Relaxed structures from a DFT study of the Ga vacancy at the As core of the 90° Shockley partial in GaAs (F-43m)

They can include metastable forms and reference structures, such as a clean host or a free molecule. Learned potentials proposed many of the starting structures, and made any amorphous part.

The defect in the dipole's cell (As288Ga287, net moment 1 μB), relaxed in r2SCAN:
575
Lattice="19.6274 -19.6999 0.0151 21.968 19.6999 -0.0305 0 0 16.0337" pbc="T T T"
Ga 22.724 -15.99 0.009
As 22.624 -13.536 0.006
Ga 18.001 -12.707 0.006
As 10.983 -10.256 0.012
As 17.969 -10.246 0.005
As 24.879 -10.232 0.001
Ga 20.286 -9.43 0.004
As 20.318 -6.973 0.004
As 27.201 -6.982 0.002
Ga 22.636 -6.15 0.003
Ga 29.506 -6.177 0.023
Ga 8.598 -6.132 0.012
As 36.2 -3.763 0.015
As 8.506 -3.666 0.015
As 22.749 -3.694 -0.002
As 29.544 -3.733 0.028
Ga 3.811 -2.877 0.011
Ga 18.182 -2.868 0.001
Ga 25.071 -2.863 0
As 18.521 -0.422 0
Ga 27.945 0.33 0.013
Ga 1.109 0.419 0.013
As 35.461 2.846 -0.012
As 21.152 2.871 -0.006
As 14.357 3.005 -0.004
Ga 23.496 3.696 -0.006
Ga 16.648 3.761 -0.002
As 30.62 6.08 0.016
As 16.714 6.196 0.009
As 23.596 6.154 -0.005
Ga 19.013 6.998 -0.002
Ga 25.934 6.954 0
Ga 32.945 6.95 -0.01
As 12.133 9.427 -0.005
As 19.026 9.444 0.006
As 25.957 9.422 -0.005
Ga 14.425 10.24 0.035
Ga 28.284 10.238 0.005
Ga 21.327 10.264 -0.006
As 21.281 12.721 -0.007
As 28.252 12.712 -0.01
Ga 16.674 13.497 0.004
Ga 23.586 13.536 -0.013
As 23.474 15.995 -0.021
Ga 18.83 16.805 -0.012
As 3.462 -0.42 0.064
Ga 7.899 0.421 0.067
Ga 30.659 3.576 0.082
As 14.388 12.681 0.087
Ga 13.896 0.623 0.247
Ga 31.803 -2.815 0.263
As 32.203 -0.337 0.94
Ga 11.626 0.622 1.329
As 34.642 -0.539 1.762
Ga 12.172 -6.065 1.944
As 12.231 -3.575 1.86
As 29.077 -0.532 1.95
Ga 24.334 0.408 1.93
As 10.969 2.941 1.903
As 16.982 -16.815 2.006
Ga 19.282 -15.985 2.012
As 19.169 -13.532 2.009
As 26.047 -13.498 1.991
Ga 14.484 -12.734 2.008
Ga 21.471 -12.712 2.007
As 14.473 -10.252 2.004
As 21.435 -10.259 2.006
As 28.309 -10.245 1.994
Ga 30.618 -9.478 2.008
Ga 9.818 -9.409 2.023
Ga 16.803 -9.429 2.011
Ga 23.736 -9.431 2.008
As 30.6 -7.055 2.017
As 16.838 -6.96 2.017
As 23.761 -6.985 2.006
As 9.827 -6.91 2.012
Ga 26.065 -6.174 2.003
Ga 19.174 -6.15 2.011
As 5.024 -3.682 2.023
As 19.296 -3.689 2.016
As 26.144 -3.734 1.997
Ga 35.042 -2.956 2.015
Ga 21.637 -2.859 2.002
Ga 28.419 -2.865 2.005
Ga 14.669 -2.819 1.981
As 21.965 -0.412 1.982
Ga 17.486 0.429 2.024
Ga 39.265 0.43 1.976
As 31.852 2.614 2.015
As 4.24 2.875 1.999
As 17.72 2.881 2.003
As 24.662 2.857 1.981
Ga 27.061 3.629 1.983
Ga 34.146 3.598 1.973
Ga 20.034 3.703 2
Ga 6.492 3.765 1.962
Ga 13.217 3.831 1.976
As 27.108 6.11 1.994
As 34.129 6.098 1.981
As 13.272 6.248 2.006
As 20.136 6.158 2.002
Ga 29.463 6.901 2.032
Ga 8.705 7.026 1.952
Ga 15.579 7.002 2.012
Ga 22.451 6.981 1.999
As 15.578 9.438 2.029
As 22.478 9.441 2
As 29.472 9.403 2.006
Ga 17.872 10.254 2.01
Ga 24.797 10.257 1.997
As 17.825 12.701 2.011
As 24.764 12.722 1.994
Ga 20.113 13.53 1.998
Ga 27.082 13.551 1.997
As 19.998 15.983 1.989
Ga 22.28 16.813 1.981
As 21.966 19.272 1.98
Ga 32.864 -6.202 2.115
Ga 7.342 -2.811 2.059
As 15.181 -0.4 2.063
Ga 4.638 0.428 2.058
As 7.027 -0.353 2.198
As 32.784 -3.765 2.266
As 11.754 -0.365 3.663
Ga 27.754 0.307 3.815
Ga 11.168 -2.766 3.916
As 25.39 -0.437 3.947
As 38.07 -0.42 3.925
Ga 35.664 0.417 3.86
Ga 9.861 3.817 3.934
As 9.848 6.244 3.95
As 20.439 -16.824 4.015
Ga 22.726 -15.988 4.017
As 15.681 -13.542 4.01
As 22.617 -13.54 4.013
Ga 17.996 -12.717 4.012
Ga 24.907 -12.713 4.009
As 10.982 -10.279 4.018
As 17.97 -10.257 4.011
As 24.865 -10.271 4.009
Ga 27.16 -9.464 4.002
Ga 13.301 -9.4 4.001
Ga 20.286 -9.439 4.011
As 20.322 -6.981 4.01
As 27.158 -7.037 4.009
As 13.32 -6.906 3.982
Ga 29.465 -6.292 4.021
Ga 22.636 -6.152 4.007
Ga 15.675 -6.115 4.018
Ga 8.671 -6.026 4.022
As 29.438 -3.894 3.99
As 22.75 -3.7 4.004
As 36.211 -3.74 4.019
As 15.769 -3.644 4.029
As 8.692 -3.51 4.027
Ga 3.785 -2.889 4.016
Ga 25.069 -2.876 3.992
Ga 18.152 -2.85 4.017
As 3.452 -0.43 4.016
Ga 1.124 0.422 3.995
Ga 20.869 0.422 4.014
As 28.198 2.756 3.994
As 14.294 2.887 3.963
As 21.164 2.872 3.999
As 35.417 2.868 3.971
As 7.577 2.994 3.988
Ga 30.656 3.417 4.036
Ga 16.593 3.701 4.003
Ga 23.511 3.69 3.984
Ga 37.744 3.696 3.974
As 30.633 5.984 4.022
As 16.686 6.154 4.014
As 23.608 6.155 3.995
Ga 32.939 6.917 3.99
Ga 12.141 7.035 4.007
Ga 18.991 6.97 4.005
Ga 25.947 6.962 3.989
As 19.013 9.422 4.008
As 25.978 9.439 3.995
As 12.128 9.459 4.013
Ga 14.432 10.235 4.034
Ga 21.315 10.251 4.003
Ga 28.311 10.273 4
As 21.271 12.707 4.001
As 28.308 12.766 3.994
Ga 16.674 13.513 4.016
Ga 23.575 13.525 3.994
As 23.455 15.983 3.987
Ga 18.831 16.83 3.982
As 18.506 -0.404 4.066
Ga 14.057 0.421 4.056
As 14.402 12.666 4.068
Ga 31.602 -2.887 4.293
Ga 8.055 0.609 4.263
As 31.039 -0.498 4.716
Ga 10.321 0.614 5.35
As 28.819 -0.651 5.8
As 34.759 -0.474 5.929
Ga 39.244 0.419 5.929
As 10.947 2.933 5.915
As 16.961 -16.824 6.013
Ga 19.267 -15.996 6.018
As 19.16 -13.541 6.02
As 26.045 -13.5 6.026
Ga 14.501 -12.712 6.012
Ga 21.464 -12.721 6.019
As 21.428 -10.267 6.018
As 28.309 -10.252 6.006
As 14.482 -10.24 6.003
Ga 30.61 -9.466 6.035
Ga 9.818 -9.417 6.019
Ga 16.81 -9.427 6.012
Ga 23.728 -9.442 6.012
As 16.848 -6.964 6.009
As 23.747 -6.997 6.015
As 30.601 -7.043 6.041
As 9.826 -6.918 6.023
Ga 19.181 -6.151 6.012
Ga 26.052 -6.202 6.013
Ga 12.169 -6.068 6.005
As 26.109 -3.764 6.014
As 5.001 -3.708 6.012
As 19.306 -3.694 6.009
As 12.221 -3.572 6.002
Ga 28.412 -3.042 5.992
Ga 21.646 -2.864 6.008
Ga 35.059 -2.928 6.017
Ga 7.311 -2.833 6.012
As 21.99 -0.419 6.006
Ga 4.481 0.428 6.042
Ga 24.334 0.419 5.967
As 4.235 2.882 6.008
As 17.702 2.874 6.011
As 24.646 2.866 5.992
Ga 13.239 3.735 5.973
Ga 20.028 3.692 6
Ga 27.025 3.652 5.965
Ga 34.232 3.665 6.018
Ga 6.5 3.764 6.018
As 27.099 6.123 5.994
As 34.155 6.136 5.999
As 13.26 6.179 5.995
As 20.131 6.152 6.007
Ga 29.455 6.904 5.997
Ga 8.708 7.016 5.97
Ga 15.559 6.983 6.016
Ga 22.449 6.97 5.998
As 15.569 9.425 6.034
As 22.475 9.431 6.004
As 29.469 9.403 5.999
Ga 17.869 10.237 6.01
Ga 24.794 10.243 5.998
As 17.83 12.682 6.007
As 24.755 12.708 5.996
Ga 20.112 13.532 6.002
Ga 27.072 13.53 5.991
As 19.997 15.99 5.988
Ga 22.281 16.82 5.989
As 21.978 19.282 5.966
Ga 32.891 -6.254 6.094
Ga 14.632 -2.791 6.056
As 6.777 -0.412 6.096
Ga 17.331 0.431 6.067
As 31.93 2.766 6.135
As 32.841 -3.831 6.162
As 14.93 -0.337 6.194
Ga 32.473 0.333 6.457
As 10.192 -0.395 7.669
Ga 10.822 -2.794 7.917
As 25.491 -0.426 7.943
Ga 27.895 0.384 7.887
Ga 35.914 0.38 7.882
Ga 9.874 3.784 7.933
As 20.435 -16.826 8.023
Ga 22.723 -15.991 8.026
As 15.678 -13.536 8.021
As 22.624 -13.537 8.023
Ga 17.995 -12.712 8.025
Ga 24.904 -12.673 8.018
As 10.981 -10.266 8.03
As 17.966 -10.25 8.022
As 24.878 -10.234 8.018
Ga 13.309 -9.426 8.01
Ga 20.284 -9.432 8.022
Ga 27.182 -9.429 8.01
As 20.318 -6.974 8.022
As 27.2 -6.987 8.019
As 13.349 -6.947 7.989
Ga 22.636 -6.15 8.02
Ga 29.507 -6.194 8.042
Ga 8.598 -6.134 8.026
Ga 15.696 -6.144 8.016
As 36.215 -3.788 8.007
As 8.505 -3.668 8.031
As 15.82 -3.684 8.014
As 22.753 -3.692 8.019
As 29.561 -3.746 8.036
Ga 3.809 -2.879 8.027
Ga 18.182 -2.868 8.018
Ga 25.077 -2.865 8.011
As 18.526 -0.422 8.014
As 38.223 -0.438 7.969
Ga 1.109 0.417 8.03
Ga 20.861 0.424 7.992
As 28.196 2.83 7.974
As 35.447 2.82 8.01
As 7.629 2.889 8.001
As 21.155 2.872 8.006
As 14.357 3.006 8.011
Ga 23.5 3.695 7.995
Ga 37.751 3.704 8.001
Ga 16.647 3.765 8.012
As 30.609 6.081 8.027
As 9.841 6.213 7.968
As 16.711 6.201 8.022
As 23.597 6.153 8.005
Ga 32.942 6.938 8.002
Ga 12.141 6.993 7.998
Ga 19.012 6.999 8.012
Ga 25.936 6.951 8.001
As 12.133 9.42 8.008
As 19.023 9.446 8.019
As 25.957 9.419 8.005
Ga 14.429 10.225 8.046
Ga 28.286 10.229 8.006
Ga 21.325 10.263 8.009
As 21.279 12.72 8.007
As 28.252 12.704 8
Ga 16.682 13.475 8.012
Ga 23.584 13.534 8.002
As 23.471 15.993 7.994
Ga 18.839 16.798 7.999
As 3.462 -0.422 8.081
Ga 7.898 0.42 8.084
Ga 30.605 3.59 8.062
As 14.396 12.659 8.088
Ga 31.876 -3.012 8.242
Ga 13.897 0.623 8.262
As 32.441 -0.633 8.771
Ga 11.625 0.621 9.347
As 34.734 -0.62 9.783
As 12.231 -3.574 9.875
Ga 24.324 0.419 9.946
As 10.97 2.94 9.92
As 16.986 -16.819 10.023
Ga 19.285 -15.986 10.029
As 19.17 -13.533 10.026
As 26.046 -13.502 10.007
Ga 14.467 -12.754 10.027
Ga 21.472 -12.71 10.024
As 14.464 -10.267 10.022
As 21.437 -10.257 10.023
As 28.307 -10.253 10.011
Ga 30.617 -9.498 10.024
Ga 9.819 -9.406 10.037
Ga 16.796 -9.437 10.028
Ga 23.739 -9.428 10.025
As 30.605 -7.077 10.033
As 16.835 -6.966 10.034
As 23.765 -6.978 10.023
As 9.827 -6.909 10.027
Ga 19.171 -6.153 10.028
Ga 26.073 -6.169 10.02
Ga 12.172 -6.064 9.96
As 5.023 -3.686 10.038
As 19.295 -3.691 10.033
As 26.162 -3.717 10.017
Ga 35.101 -3.038 10.038
Ga 21.635 -2.859 10.019
Ga 28.473 -2.936 10.036
Ga 14.669 -2.818 9.997
As 28.784 -0.482 9.97
As 21.961 -0.411 10
Ga 17.489 0.431 10.037
Ga 39.268 0.427 9.991
As 4.24 2.872 10.015
As 17.721 2.884 10.018
As 24.647 2.866 9.998
Ga 27.031 3.65 10.004
Ga 34.151 3.555 10.015
Ga 20.037 3.704 10.014
Ga 6.491 3.762 9.979
Ga 13.217 3.83 9.993
As 27.098 6.123 10.008
As 34.103 6.063 10.003
As 13.273 6.246 10.023
As 20.136 6.16 10.017
Ga 29.447 6.925 10.037
Ga 8.704 7.019 9.969
Ga 15.579 7.002 10.031
Ga 22.453 6.979 10.012
As 22.478 9.44 10.014
As 29.467 9.416 10.018
Ga 17.873 10.25 10.028
Ga 24.797 10.253 10.011
As 17.826 12.695 10.03
As 24.763 12.719 10.009
Ga 20.114 13.525 10.016
Ga 27.082 13.546 10.009
As 19.998 15.979 10.006
Ga 22.281 16.809 9.998
As 21.968 19.269 9.998
Ga 32.89 -6.289 10.143
Ga 7.341 -2.812 10.075
As 15.182 -0.399 10.078
Ga 4.637 0.426 10.075
As 31.709 2.758 10.13
As 15.577 9.437 10.05
As 7.027 -0.354 10.215
As 32.846 -3.867 10.275
Ga 31.034 0.378 10.491
As 11.756 -0.365 11.679
Ga 11.169 -2.765 11.932
As 38.077 -0.429 11.941
Ga 27.655 0.386 11.936
Ga 35.678 0.406 11.921
As 20.444 -16.825 12.031
Ga 22.729 -15.988 12.033
As 15.677 -13.546 12.027
As 22.618 -13.54 12.029
Ga 17.995 -12.719 12.028
Ga 24.907 -12.714 12.025
As 10.982 -10.27 12.035
As 17.969 -10.259 12.027
As 24.865 -10.271 12.026
Ga 27.16 -9.468 12.019
Ga 13.301 -9.397 12.017
Ga 20.286 -9.438 12.027
As 20.322 -6.981 12.026
As 27.156 -7.04 12.026
As 13.32 -6.904 11.998
Ga 29.467 -6.322 12.035
Ga 22.637 -6.151 12.025
Ga 15.674 -6.114 12.034
Ga 8.671 -6.024 12.038
As 29.456 -3.914 12.028
As 22.752 -3.697 12.02
As 15.768 -3.643 12.045
As 8.692 -3.509 12.043
Ga 3.785 -2.892 12.033
Ga 25.072 -2.876 12.018
Ga 18.15 -2.849 12.032
As 3.452 -0.432 12.034
As 25.342 -0.424 11.988
Ga 1.125 0.42 12.013
Ga 20.865 0.425 12.033
As 28.161 2.815 12.035
As 14.295 2.888 11.981
As 21.162 2.874 12.017
As 35.421 2.853 12.004
As 7.577 2.993 12.005
Ga 16.595 3.702 12.02
Ga 23.507 3.694 12.011
Ga 37.751 3.694 11.989
Ga 9.861 3.814 11.952
As 9.848 6.241 11.967
As 16.687 6.155 12.033
As 23.606 6.158 12.014
Ga 32.943 6.932 12.015
Ga 12.142 7.029 12.025
Ga 18.993 6.971 12.023
Ga 25.944 6.965 12.017
As 19.013 9.423 12.028
As 25.976 9.441 12.014
As 12.13 9.452 12.032
Ga 21.316 10.249 12.021
Ga 28.307 10.279 12.018
As 21.271 12.706 12.02
As 28.307 12.77 12.01
Ga 16.683 13.492 12.045
Ga 23.576 13.522 12.012
As 23.455 15.98 12.005
Ga 18.841 16.819 12.007
As 36.226 -3.763 12.067
As 18.504 -0.403 12.082
Ga 14.059 0.422 12.072
Ga 30.588 3.597 12.132
As 30.601 6.088 12.07
Ga 14.437 10.22 12.068
As 14.411 12.649 12.119
Ga 31.663 -3.025 12.282
Ga 8.055 0.607 12.28
As 31.145 -0.627 12.811
Ga 10.321 0.613 13.366
As 28.845 -0.62 13.808
As 10.948 2.932 13.933
As 16.97 -16.824 14.026
Ga 19.274 -15.995 14.032
As 19.163 -13.539 14.034
As 26.046 -13.499 14.042
Ga 14.504 -12.708 14.03
Ga 21.467 -12.719 14.035
As 21.43 -10.264 14.034
As 14.483 -10.237 14.018
As 28.311 -10.25 14.023
Ga 9.819 -9.408 14.039
Ga 16.811 -9.425 14.029
Ga 23.731 -9.438 14.029
As 16.848 -6.963 14.025
As 23.751 -6.992 14.031
As 9.826 -6.912 14.039
Ga 19.181 -6.151 14.029
Ga 26.057 -6.194 14.032
Ga 12.17 -6.064 14.021
As 26.118 -3.754 14.031
As 5.002 -3.708 14.03
As 19.303 -3.693 14.024
As 12.222 -3.569 14.019
Ga 28.423 -3.024 14.017
Ga 21.642 -2.864 14.026
Ga 7.311 -2.832 14.029
As 34.754 -0.472 13.97
As 21.974 -0.418 14.03
Ga 24.31 0.427 14.022
Ga 39.243 0.418 13.954
As 4.236 2.883 14.025
As 17.702 2.874 14.029
As 24.637 2.872 14.023
Ga 13.239 3.734 13.992
Ga 20.028 3.692 14.021
Ga 27.015 3.658 14.039
Ga 34.226 3.675 14.04
Ga 6.5 3.765 14.035
As 27.093 6.131 14.028
As 34.156 6.144 14.018
As 13.261 6.178 14.015
As 20.131 6.152 14.026
Ga 8.709 7.016 13.986
Ga 15.561 6.979 14.04
Ga 22.45 6.971 14.021
As 22.476 9.432 14.023
As 29.462 9.432 14.031
Ga 17.871 10.237 14.036
Ga 24.795 10.244 14.019
As 17.831 12.682 14.041
As 24.755 12.708 14.015
Ga 20.114 13.531 14.023
Ga 27.072 13.53 14.01
As 19.999 15.989 14.016
Ga 22.283 16.82 14.01
As 21.977 19.281 13.983
Ga 30.614 -9.467 14.051
As 30.603 -7.042 14.062
Ga 32.885 -6.231 14.135
Ga 35.054 -2.926 14.051
Ga 14.633 -2.79 14.072
As 6.777 -0.412 14.114
Ga 4.481 0.428 14.059
Ga 17.329 0.431 14.084
As 31.914 2.796 14.124
Ga 29.436 6.946 14.057
As 15.573 9.42 14.066
As 14.929 -0.336 14.211
As 32.825 -3.792 14.253
Ga 32.51 0.394 14.587
As 10.192 -0.394 15.686
Ga 10.824 -2.793 15.934
Ga 35.9 0.399 15.929
Ga 9.874 3.786 15.949
As 20.435 -16.824 16.04
As 15.687 -13.527 16.037
Ga 24.905 -12.671 16.034
Ga 13.313 -9.42 16.026
Ga 27.183 -9.424 16.026
As 13.35 -6.943 16.005
Ga 15.698 -6.142 16.033
As 15.82 -3.682 16.03
As 25.506 -0.432 15.958
As 38.211 -0.432 15.99
Ga 20.853 0.424 16.018
As 28.233 2.799 16.002
As 7.629 2.891 16.018
Ga 37.761 3.713 16.008
As 9.842 6.216 15.985
Ga 12.142 6.997 16.016
